Relaxed structures from a DFT study of these cases:
- an O vacancy with 2 N in place of 2 O beside it near the interface of amorphous HfO2 on amorphous InGaZn4O7
- an O vacancy near the interface of amorphous HfO2 on amorphous InGaZn4O7

They can include metastable forms and reference structures, such as a clean host or a free molecule. Learned potentials proposed many of the starting structures, and made any amorphous part.

A periodic cell (Ga11Hf40In11N2O154Zn44), relaxed in r2SCAN:
262
Lattice="11 0 0 0 11 0 0 0 26.5684" pbc="T T T"
O 4.426 8.621 0.067
O 2.973 6.471 0.624
O 10.957 7.13 0.577
In 1.427 2.568 0.841
O 6.791 8.977 0.883
O 9.705 9.504 0.899
Zn 0.101 10.829 1.024
Zn 7.333 7.111 1.103
O 1.877 10.013 1.222
O 6.16 5.557 1.32
Zn 2.849 8.391 1.309
Zn 5.871 1.812 1.44
O 1.298 4.527 1.472
O 5.171 10.987 1.502
In 7.975 10.529 1.589
Zn 4.387 5.978 1.942
O 10.807 1.594 2.02
Zn 3.302 0.084 2.06
Zn 10.133 7.925 2.2
O 7.744 1.46 2.314
Zn 5.539 9.165 2.434
O 2.566 1.855 2.467
O 5.31 3.269 2.572
O 8.848 4.132 2.682
Zn 6.869 4.351 2.7
Ga 9.248 2.369 2.783
O 8.384 7.263 2.796
O 4.219 7.843 2.763
Zn 1.426 5.21 3.224
O 3.401 5.479 3.632
O 7.013 9.96 3.57
Zn 0.93 1.833 3.717
In 3.662 3.218 3.743
O 0.053 6.493 3.694
O 10.238 9.159 3.92
O 3.896 10.585 3.934
In 8.965 5.713 4.132
Zn 5.699 0.212 4.35
O 1.65 3.537 4.415
Ga 3.651 7.177 4.447
O 9.891 1.863 4.517
Zn 8.164 8.706 4.493
O 7.013 4.85 4.622
O 2.147 8.347 4.57
Zn 10.089 10.923 4.726
Ga 0.364 7.935 4.81
O 4.938 2.057 5.044
O 1.188 0.299 5.117
Ga 2.676 10.053 5.141
Zn 6.276 3.351 5.506
O 8.145 7.185 5.694
O 4.969 7.406 5.675
Zn 0.915 4.656 5.885
O 9.921 4.946 5.879
Zn 6.421 6.143 6.045
Zn 9.457 3.047 6.104
O 8.847 10.345 6.099
O 5.947 10.817 6.334
O 2.127 5.979 6.524
O 10.943 7.926 6.582
Ga 1.071 1.343 6.679
O 7.691 2.372 6.746
Zn 4.569 1.223 6.754
Zn 5.272 8.971 6.785
O 3.32 9.635 6.824
Ga 7.618 0.447 6.906
O 0.345 2.99 6.915
O 5.345 4.566 6.917
In 9.369 6.571 7.336
O 2.747 1.164 7.415
Zn 10.149 9.562 7.439
Zn 3.649 5.286 7.478
O 10.943 0.357 7.776
Zn 1.568 7.314 7.901
O 7.7 5.407 8.077
In 6.564 3.584 8.436
O 6.251 8.229 8.353
Ga 2.555 10.387 8.399
O 5.179 1.978 8.478
Zn 0.696 4.023 8.599
O 7.583 0.144 8.708
O 10.87 5.801 8.706
O 9.334 8.402 8.819
O 1.286 9.074 8.803
O 2.645 4.069 8.901
O 3.384 6.814 8.977
Zn 3.26 2.264 9.209
Ga 0.156 1.027 9.498
Zn 4.548 8.268 9.488
O 4.111 10.173 9.494
Zn 5.644 0.468 9.563
In 6.736 6.367 9.643
O 1.951 0.693 9.796
O 10.862 2.772 9.818
In 7.588 9.253 9.825
O 5.421 4.728 10.041
Zn 8.165 1.173 10.354
O 9.919 0.154 10.536
O 7.484 2.973 10.456
In 3.349 5.329 10.493
Ga 10.335 6.073 10.458
In 10.876 9.096 10.457
O 8.47 6.112 10.881
O 6.001 7.898 10.873
O 4.041 1.901 11.055
O 0.569 7.25 11.122
O 6.715 10.895 11.078
In 3.269 10.881 11.401
Zn 5.692 3.24 11.461
O 8.898 8.921 11.51
Zn 0.496 3.075 11.601
Zn 8.569 4.19 11.609
O 10.491 4.702 11.696
O 1.404 9.889 11.889
O 2.211 4.339 12.032
O 3.798 6.458 12.222
Zn 2.212 8.042 12.224
O 3.958 9.136 12.306
Zn 9.208 10.701 12.374
Zn 2.917 2.541 12.5
Zn 8.338 7.377 12.552
Ga 5.137 7.706 12.582
O 0.993 1.838 12.958
Zn 6.465 0.035 13.057
Zn 0.666 5.482 13.107
N 5.295 3.693 13.281
O 6.609 6.909 13.395
O 4.613 0.592 13.482
O 8.389 4.077 13.54
N 8.185 0.837 13.568
Zn 3.722 4.976 13.614
Zn 0.99 10.756 13.665
O 1.477 7.117 13.758
O 10.217 9.841 13.845
Zn 6.577 4.956 13.919
O 9.556 6.677 13.925
Zn 10.834 8.082 14.329
O 6.968 9.454 14.283
Zn 4.068 9.951 14.337
Ga 8.552 2.43 14.398
O 2.933 2.798 14.45
O 0.041 4.388 14.632
O 4.526 8.022 14.669
Hf 4.754 2.285 14.838
O 2.23 9.521 14.817
Hf 0.93 2.573 15.033
Hf 8.661 10.27 15.21
Hf 9.319 5.253 15.319
O 1.222 0.664 15.442
O 3.067 5.573 15.392
Hf 2.585 7.551 15.491
Hf 6.505 7.77 15.502
O 9.971 1.988 15.56
O 7.286 5.815 15.619
O 8.093 3.556 16.062
O 8.45 8.311 16.056
O 4.902 0.866 16.246
O 5.065 3.793 16.172
O 0.661 7.855 16.198
O 7.686 0.593 16.396
O 10.247 9.983 16.506
O 1.778 3.241 16.778
Hf 1.337 10.205 16.811
O 5.391 6.596 17.01
O 5.919 9.118 16.971
O 9.776 6.001 17.141
Hf 3.343 4.574 17.173
O 2.931 8.767 17.189
Hf 8.818 2.055 17.412
Hf 6.591 4.734 17.401
Hf 10.028 8.07 17.4
Hf 5.982 0.09 17.656
O 1.977 0.639 18.027
O 10.264 3.502 18.187
O 2.933 6.236 18.238
Hf 4.53 7.991 18.165
O 10.3 0.98 18.328
O 7.379 3.082 18.433
Hf 0.978 2.251 18.51
O 4.911 4.354 18.563
O 0.271 9.386 18.643
O 7.697 5.915 18.797
O 7.699 0.534 18.871
O 8.697 8.731 18.872
O 4.833 9.928 18.951
O 5.207 1.538 19.244
O 2.386 3.79 19.158
Hf 9.58 5.135 19.227
O 0.318 6.844 19.358
Hf 9.447 10.601 19.598
O 5.634 7.44 19.823
Hf 4.248 3.235 20.103
Hf 1.881 5.676 20.055
Hf 7.678 7.657 20.241
Hf 1.097 8.755 20.345
Hf 7.283 2.069 20.401
O 0.76 1.977 20.523
O 8.701 3.715 20.531
O 2.79 7.555 20.591
O 2.458 10.286 20.577
Hf 4.425 10.988 20.552
O 0.023 4.665 20.732
O 9.081 1.179 20.846
O 9.052 6.446 20.943
O 5.93 3.475 21.134
O 10.952 10.348 21.065
O 3.409 1.655 21.223
O 3.569 4.974 21.199
O 8.42 9.545 21.276
O 6.27 0.489 21.375
Hf 10.172 2.761 21.548
Hf 4.719 7.405 21.667
Hf 1.659 0.683 21.885
O 4.77 9.464 21.886
O 0.007 8.008 22.072
O 6.768 7.982 22.119
O 1.429 5.951 22.328
Hf 10.252 5.903 22.48
O 5.751 5.914 22.642
O 7.761 2.489 22.686
Hf 6.683 10.022 22.677
O 10.881 1.147 22.939
O 1.727 3.217 22.92
Hf 9.953 9.883 22.866
Hf 6.558 4.098 23.009
Hf 2.94 4.649 23.127
O 1.663 9.744 23.079
O 10.324 3.947 23.209
O 8.298 5.49 23.437
O 3.598 7.356 23.366
Hf 1.568 7.722 23.48
O 4.635 3.501 23.643
O 8.332 10.886 23.565
O 2.366 0.995 23.849
O 8.884 8.268 23.776
Hf 7.151 7.091 24.082
O 5.748 0.604 24.223
Hf 0.559 2.453 24.492
O 10.976 6.72 24.499
O 6.119 8.902 24.47
Hf 7.766 1.514 24.634
O 2.477 5.688 24.827
O 10.79 9.701 24.787
Hf 4.077 1.899 24.859
Zn 9.169 4.139 24.91
O 7.22 3.594 24.996
O 9.563 2.1 25.086
Hf 1.867 10.425 25.111
O 5.641 6.109 25.24
O 2.134 8.379 25.328
Hf 3.95 7.143 25.438
O 2.416 2.94 25.588
Hf 9.865 8.11 25.66
O 3.709 0.048 25.781
O 0.01 4.106 25.756
O 8.201 7.014 25.914
Hf 5.602 10.196 26.015
O 0.81 0.927 26.064
O 7.312 0.39 26.306
Zn 5.936 4.406 26.272
O 5.132 2.617 26.38
Hf 1.103 5.677 26.38

A periodic cell (Ga11Hf40In11N2O154Zn44, charge +1, net moment 1 μB), relaxed in r2SCAN:
262
Lattice="11 0 0 0 11 0 0 0 26.5684" pbc="T T T"
O 4.377 8.574 0.108
O 10.918 7.085 0.539
O 2.951 6.423 0.623
In 1.446 2.491 0.869
O 6.737 8.919 0.91
O 9.689 9.459 0.862
Zn 0.116 10.756 1.045
Zn 7.326 7.066 1.074
O 6.159 5.513 1.29
O 1.86 9.932 1.314
Zn 5.887 1.738 1.427
Zn 2.842 8.316 1.419
O 1.282 4.454 1.471
O 5.156 10.925 1.528
In 7.954 10.447 1.592
Zn 4.396 5.934 1.948
O 10.831 1.516 2.029
Zn 3.299 10.996 2.112
Zn 10.114 7.869 2.167
O 7.754 1.367 2.33
O 2.588 1.78 2.472
O 5.333 3.208 2.522
Zn 5.508 9.056 2.508
O 8.871 4.037 2.624
Zn 6.891 4.288 2.658
Ga 9.263 2.275 2.789
O 8.386 7.169 2.756
O 4.182 7.732 2.837
Zn 1.429 5.089 3.244
O 3.42 5.329 3.57
O 0.07 6.427 3.619
O 7.018 9.86 3.583
Zn 0.949 1.732 3.738
In 3.704 3.134 3.726
O 10.21 9.092 3.892
O 3.939 10.516 3.973
In 9.023 5.606 4.076
Zn 5.755 0.156 4.35
O 1.683 3.427 4.434
O 9.898 1.762 4.525
O 2.148 8.277 4.545
Zn 8.176 8.591 4.471
O 7.082 4.736 4.591
Ga 3.561 6.948 4.566
Ga 0.361 7.874 4.73
Zn 10.079 10.827 4.783
O 5.017 1.978 4.995
O 1.198 0.191 5.107
Ga 2.701 9.959 5.144
Zn 6.372 3.238 5.475
O 8.223 7.053 5.637
O 5.026 7.283 5.619
O 10.018 4.826 5.814
Zn 1.015 4.549 5.937
Zn 6.473 6.028 6.002
Zn 9.518 2.942 6.124
O 2.381 5.961 6.177
O 8.88 10.185 6.169
O 5.979 10.752 6.356
O 0.076 7.792 6.533
Zn 5.353 8.885 6.634
Ga 1.09 1.227 6.684
Zn 4.641 1.224 6.729
O 7.745 2.231 6.78
O 3.314 9.41 6.83
O 5.38 4.424 6.874
Ga 7.674 0.298 6.985
O 0.391 2.886 6.954
O 2.811 1.039 7.319
In 9.445 6.414 7.263
Zn 3.674 5.128 7.423
Zn 1.967 7.521 7.431
Zn 10.276 9.378 7.478
O 10.963 0.207 7.737
O 7.703 5.279 8.008
O 6.333 8.13 8.205
In 6.617 3.452 8.388
Ga 2.689 10.391 8.417
O 5.152 1.931 8.489
O 10.721 5.505 8.699
O 3.4 6.808 8.748
O 9.419 8.097 8.738
O 1.467 8.99 8.686
Zn 0.548 3.758 8.79
O 2.533 4.05 8.78
O 7.575 10.965 8.803
Zn 3.192 2.244 9.159
Zn 4.577 8.257 9.254
Zn 5.791 0.366 9.424
In 6.62 6.289 9.448
Ga 0.153 0.756 9.507
O 4.21 10.138 9.531
In 7.83 9.073 9.629
O 1.999 0.622 9.736
O 10.719 2.44 9.911
O 5.166 4.855 10.004
In 3.119 5.456 10.344
Ga 10.094 5.999 10.326
O 7.216 3.166 10.456
In 0.587 8.94 10.528
O 10.243 10.506 10.497
O 5.93 7.852 10.672
O 8.271 6.242 10.85
O 3.79 2.171 11.057
Zn 5.34 3.385 11.311
O 0.158 7.129 11.283
O 6.004 0.359 11.382
O 10.236 4.534 11.547
In 3.737 0.017 11.571
Zn 7.39 1.627 11.638
Zn 8.274 4.353 11.628
O 8.122 9.197 11.72
Zn 10.417 2.541 11.816
O 2.047 4.58 11.905
O 1.915 9.841 11.921
O 3.654 6.684 12.112
Zn 2.373 2.692 12.233
Zn 9.389 10.711 12.241
Ga 5.214 7.589 12.323
Zn 8.281 7.405 12.54
Zn 6.533 10.025 12.679
N 8.893 1.56 12.769
Zn 2.531 8.245 12.816
O 4.635 9.287 12.761
Zn 0.234 5.574 12.878
O 0.859 1.778 13.021
N 5.571 3.452 13.242
Zn 2.885 5.331 13.508
O 6.447 6.96 13.517
O 3.897 0.727 13.589
O 8.215 4.295 13.558
Zn 1.177 10.803 13.73
O 9.549 6.731 13.832
O 1.456 6.89 13.769
O 10.286 9.894 13.803
Zn 6.426 4.981 14.031
O 2.834 3.22 14.234
Ga 8.865 2.686 14.312
Zn 10.915 8.081 14.271
O 7.194 9.538 14.396
O 10.784 4.256 14.578
O 2.189 9.253 14.575
Hf 4.535 2.32 14.718
Zn 4.073 10.106 14.711
Hf 0.957 2.592 15.012
O 3.239 5.756 15.319
Hf 9.338 5.457 15.44
Hf 8.905 10.166 15.354
O 10.062 1.792 15.507
O 1.527 0.72 15.552
O 7.306 5.843 15.63
Hf 6.599 7.851 15.601
O 4.485 8.371 15.608
Hf 2.395 7.568 15.784
O 4.994 0.834 16.033
O 8.357 3.604 16.017
O 5.046 3.829 16.131
O 0.415 7.306 16.117
O 8.612 8.244 16.097
O 7.836 0.632 16.276
O 10.509 9.795 16.504
O 1.767 3.419 16.723
Hf 3.356 4.734 17.054
O 5.667 6.733 17.135
O 6.3 9.287 17.127
O 2.581 9.119 17.322
Hf 1.288 10.66 17.252
Hf 8.94 2.106 17.369
Hf 6.541 4.895 17.419
O 9.552 5.972 17.417
Hf 6.094 0.24 17.553
Hf 10.209 7.988 17.608
O 3.051 6.65 17.679
Hf 4.537 8.276 17.895
O 10.531 0.978 18.157
O 2.224 1.065 18.269
O 10.222 3.51 18.297
O 7.625 3.397 18.497
O 4.84 4.519 18.516
Hf 1.012 2.567 18.594
O 4.695 10.204 18.694
O 7.81 0.742 18.753
O 8.689 8.802 18.826
O 0.181 9.553 18.81
O 7.427 6.013 18.975
O 2.324 4.132 19.112
O 5.316 1.719 19.188
Hf 9.143 4.975 19.344
O 0.493 7.096 19.301
Hf 9.463 10.645 19.628
O 5.478 7.757 19.727
Hf 4.228 3.368 20.063
Hf 7.58 7.78 20.172
Hf 1.665 5.738 20.282
Hf 4.384 0.099 20.414
Hf 7.237 2.125 20.425
Hf 1.116 8.846 20.447
O 2.438 10.395 20.528
O 0.776 2.131 20.556
O 10.855 4.774 20.699
O 2.698 7.555 20.748
O 9.107 1.317 20.769
O 8.53 3.786 20.869
O 8.984 6.555 20.883
O 3.408 1.756 21.138
O 5.874 3.561 21.102
O 10.943 10.459 21.14
O 6.256 0.485 21.244
O 3.484 4.986 21.23
O 8.448 9.628 21.204
Hf 10.188 2.825 21.623
Hf 4.662 7.5 21.612
O 4.659 9.583 21.826
Hf 1.654 0.769 21.884
O 10.992 8.024 22.057
O 6.701 8.122 22.084
O 1.327 5.896 22.365
O 5.75 5.979 22.532
Hf 10.069 6.023 22.552
O 7.521 2.379 22.726
Hf 6.508 10.133 22.71
Hf 9.868 9.861 22.847
O 10.858 1.234 22.934
O 1.672 3.201 22.933
Hf 6.534 4.137 22.997
O 1.696 9.721 23.024
O 10.256 4.027 23.248
Hf 2.909 4.628 23.156
O 8.204 5.504 23.409
O 3.587 7.325 23.357
Hf 1.564 7.704 23.463
O 8.256 10.839 23.583
O 4.611 3.516 23.652
O 8.906 8.146 23.66
O 2.373 0.983 23.819
Hf 7.062 7.131 24.014
O 5.686 0.554 24.177
Hf 0.523 2.443 24.541
O 10.952 6.715 24.486
O 6.027 8.891 24.474
Hf 7.701 1.503 24.663
O 10.76 9.672 24.732
O 2.434 5.68 24.828
Hf 4.061 1.883 24.861
O 7.236 3.613 24.994
Zn 9.148 4.114 24.961
O 9.52 2.059 25.069
Hf 1.851 10.399 25.053
O 5.6 6.069 25.167
O 2.121 8.374 25.299
Hf 3.917 7.12 25.446
O 2.407 2.916 25.6
Hf 9.842 8.081 25.634
O 3.668 0.03 25.787
O 10.976 4.073 25.774
O 8.14 7.058 25.85
O 0.8 0.881 26.049
Hf 5.539 10.146 26.074
O 7.25 0.345 26.311
O 5.189 2.551 26.334
Zn 5.93 4.385 26.257
Hf 1.091 5.63 26.41

A periodic cell (Ga11Hf40In11N2O154Zn44, charge -1, net moment 1 μB), relaxed in r2SCAN:
262
Lattice="11 0 0 0 11 0 0 0 26.5684" pbc="T T T"
O 4.399 8.608 0.101
O 10.944 7.096 0.541
O 2.967 6.447 0.638
In 1.457 2.507 0.863
O 6.767 8.947 0.906
O 9.711 9.472 0.866
Zn 7.342 7.091 1.11
Zn 0.127 10.781 1.058
O 6.183 5.534 1.303
O 1.896 9.972 1.267
Zn 5.901 1.781 1.431
Zn 2.878 8.352 1.433
O 1.283 4.472 1.467
O 5.19 10.962 1.494
In 7.982 10.482 1.595
O 10.845 1.546 2.032
Zn 4.427 5.972 1.964
Zn 3.331 0.047 2.083
Zn 10.142 7.886 2.173
O 7.779 1.416 2.309
O 2.611 1.82 2.471
O 5.356 3.251 2.523
Zn 5.532 9.113 2.514
O 8.893 4.091 2.654
Zn 6.911 4.331 2.694
Ga 9.281 2.327 2.794
O 8.407 7.22 2.781
O 4.218 7.773 2.843
Zn 1.456 5.14 3.23
O 3.444 5.38 3.58
O 0.098 6.482 3.61
O 7.05 9.914 3.578
Zn 0.972 1.79 3.736
In 3.73 3.182 3.739
O 10.25 9.151 3.882
O 3.989 10.558 3.931
In 9.039 5.668 4.114
Zn 5.796 0.217 4.359
O 1.701 3.487 4.426
O 9.928 1.828 4.528
O 2.187 8.332 4.545
Zn 8.208 8.658 4.493
O 7.096 4.817 4.614
Ga 3.604 6.992 4.598
Ga 0.398 7.928 4.723
Zn 10.115 10.892 4.758
O 5.051 2.033 4.993
O 1.244 0.253 5.106
Ga 2.753 10.018 5.119
Zn 6.403 3.305 5.509
O 5.073 7.352 5.646
O 8.265 7.138 5.678
O 10.052 4.912 5.846
Zn 1.053 4.63 5.925
Zn 9.549 3.022 6.134
Zn 6.52 6.094 6.08
O 2.429 6.033 6.184
O 8.916 10.259 6.154
O 6.035 10.823 6.354
O 0.094 7.841 6.524
Ga 1.127 1.312 6.669
Zn 4.678 1.284 6.728
Zn 5.408 8.952 6.676
O 7.781 2.329 6.778
O 3.401 9.523 6.796
O 0.434 2.974 6.944
O 5.384 4.485 6.874
Ga 7.725 0.405 6.973
O 2.839 1.138 7.337
In 9.483 6.499 7.319
Zn 1.995 7.564 7.442
Zn 10.347 9.487 7.405
Zn 3.709 5.216 7.48
O 10.972 0.335 7.732
O 7.686 5.426 8.008
O 6.401 8.228 8.274
In 6.593 3.574 8.43
Ga 2.734 10.462 8.378
O 5.183 2.003 8.476
O 1.478 9.099 8.572
O 7.625 0.09 8.793
Zn 0.58 3.832 8.767
O 2.548 4.132 8.811
O 10.733 5.569 8.753
O 3.398 6.875 8.793
O 9.6 8.284 8.824
Zn 3.235 2.326 9.15
Zn 4.624 8.287 9.315
Zn 5.808 0.425 9.395
Ga 0.188 0.872 9.504
O 4.237 10.184 9.491
In 6.695 6.357 9.577
In 7.887 9.191 9.598
O 2.024 0.648 9.752
O 10.746 2.55 9.929
O 5.183 4.902 9.968
In 0.418 9.002 10.319
In 3.135 5.493 10.406
O 7.253 3.35 10.496
Ga 10.293 6.014 10.458
O 10.23 10.661 10.497
O 5.899 7.857 10.765
O 8.451 6.343 10.881
O 3.794 2.227 11.022
O 0.589 7.142 11.14
O 6.04 0.468 11.328
Zn 5.31 3.494 11.401
In 3.664 0.042 11.478
Zn 7.433 1.715 11.483
Zn 8.366 4.465 11.669
O 10.358 4.605 11.687
O 8.165 9.267 11.687
Zn 10.42 2.583 11.839
O 1.826 9.767 11.881
O 2.177 4.58 12.068
O 3.662 6.69 12.189
Zn 2.408 2.639 12.293
Zn 9.401 10.774 12.256
Zn 2.181 7.961 12.379
Ga 5.142 7.716 12.456
Zn 8.263 7.502 12.56
O 4.668 9.479 12.626
Zn 6.557 10.114 12.598
N 8.843 1.605 12.728
O 0.816 1.787 13.006
Zn 0.582 5.377 13.055
N 5.182 3.752 13.312
O 6.515 6.985 13.442
O 3.752 0.837 13.46
O 8.228 4.334 13.586
Zn 3.518 4.995 13.578
Zn 1.186 10.815 13.619
O 10.249 9.927 13.82
O 9.502 6.819 13.897
O 1.397 7.024 13.854
Zn 6.405 5.019 13.989
Ga 8.702 2.653 14.29
O 7.123 9.544 14.348
O 2.682 3.144 14.373
Zn 10.857 8.138 14.36
O 10.793 4.3 14.614
Zn 4.108 10.165 14.551
Hf 4.447 2.345 14.683
O 2.185 9.526 14.818
O 4.506 8.154 14.929
Hf 0.85 2.568 15.058
Hf 9.227 5.411 15.313
Hf 8.802 10.234 15.313
O 3.091 5.646 15.447
O 1.308 0.723 15.524
O 9.867 1.771 15.475
Hf 2.588 7.602 15.526
Hf 6.471 7.829 15.54
O 7.207 5.863 15.663
O 4.856 0.676 15.945
O 8.187 3.611 16.028
O 8.511 8.335 16.111
O 4.934 3.69 16.21
O 0.66 7.857 16.249
O 7.642 0.601 16.283
O 10.314 9.982 16.576
O 1.696 3.278 16.807
Hf 1.372 10.252 16.876
O 5.986 9.145 17.043
O 5.387 6.622 17.067
Hf 3.284 4.587 17.166
O 9.746 6.015 17.184
O 2.899 8.82 17.249
Hf 8.775 2.047 17.344
Hf 6.524 4.753 17.413
Hf 5.915 0.126 17.547
Hf 10.109 8.033 17.505
O 1.976 0.697 18.103
O 10.203 3.497 18.165
Hf 4.502 8.003 18.193
O 10.258 0.997 18.306
O 2.918 6.268 18.274
O 7.312 3.056 18.356
Hf 0.921 2.288 18.544
O 4.862 4.398 18.577
O 0.28 9.433 18.694
O 7.654 0.517 18.779
O 7.628 5.874 18.792
O 8.702 8.73 18.891
O 4.769 9.991 18.891
O 5.16 1.571 19.188
O 2.328 3.822 19.184
Hf 9.507 5.115 19.218
O 0.286 6.897 19.329
Hf 9.414 10.61 19.58
O 5.614 7.494 19.838
Hf 4.204 3.268 20.099
Hf 1.838 5.705 20.063
Hf 7.218 2.059 20.316
Hf 7.653 7.707 20.274
Hf 1.082 8.792 20.393
Hf 4.381 0.014 20.513
O 8.623 3.697 20.479
O 0.67 2.013 20.554
O 2.763 7.581 20.617
O 2.421 10.324 20.577
O 10.948 4.692 20.725
O 8.997 1.167 20.809
O 8.998 6.452 20.933
O 5.899 3.449 21.127
O 10.903 10.375 21.08
O 3.362 1.683 21.191
O 3.55 5.004 21.191
O 6.224 0.509 21.34
O 8.371 9.552 21.263
Hf 10.046 2.753 21.577
Hf 4.69 7.416 21.679
Hf 1.613 0.718 21.879
O 4.723 9.488 21.864
O 6.722 8.015 22.145
O 10.968 8.01 22.066
O 1.403 5.951 22.309
Hf 10.219 5.912 22.473
O 5.749 5.909 22.616
O 7.816 2.521 22.678
Hf 6.609 10.066 22.696
O 10.84 1.16 22.95
Hf 9.905 9.882 22.869
O 1.731 3.23 22.954
Hf 6.555 4.094 22.989
O 1.655 9.73 23.046
Hf 2.937 4.67 23.131
O 10.301 3.955 23.203
O 8.275 5.499 23.424
O 3.575 7.319 23.369
Hf 1.542 7.716 23.474
O 4.626 3.502 23.632
O 8.296 10.9 23.55
O 2.347 0.988 23.829
O 8.848 8.275 23.773
Hf 7.114 7.095 24.084
O 5.739 0.597 24.185
Hf 0.545 2.45 24.506
O 10.949 6.718 24.464
O 6.075 8.9 24.481
Hf 7.75 1.514 24.656
Hf 4.067 1.893 24.845
O 2.45 5.675 24.835
O 10.781 9.681 24.757
Zn 9.154 4.145 24.904
O 7.208 3.598 24.979
O 9.545 2.095 25.099
Hf 1.858 10.414 25.084
O 5.608 6.103 25.229
O 2.127 8.377 25.307
Hf 3.916 7.139 25.468
O 2.413 2.912 25.605
Hf 9.85 8.095 25.646
O 10.994 4.101 25.733
O 3.699 0.033 25.756
O 8.184 7.005 25.899
O 0.802 0.894 26.057
Hf 5.58 10.172 26.053
O 7.309 0.357 26.297
O 5.158 2.576 26.345
Zn 5.928 4.393 26.274
Hf 1.102 5.637 26.405
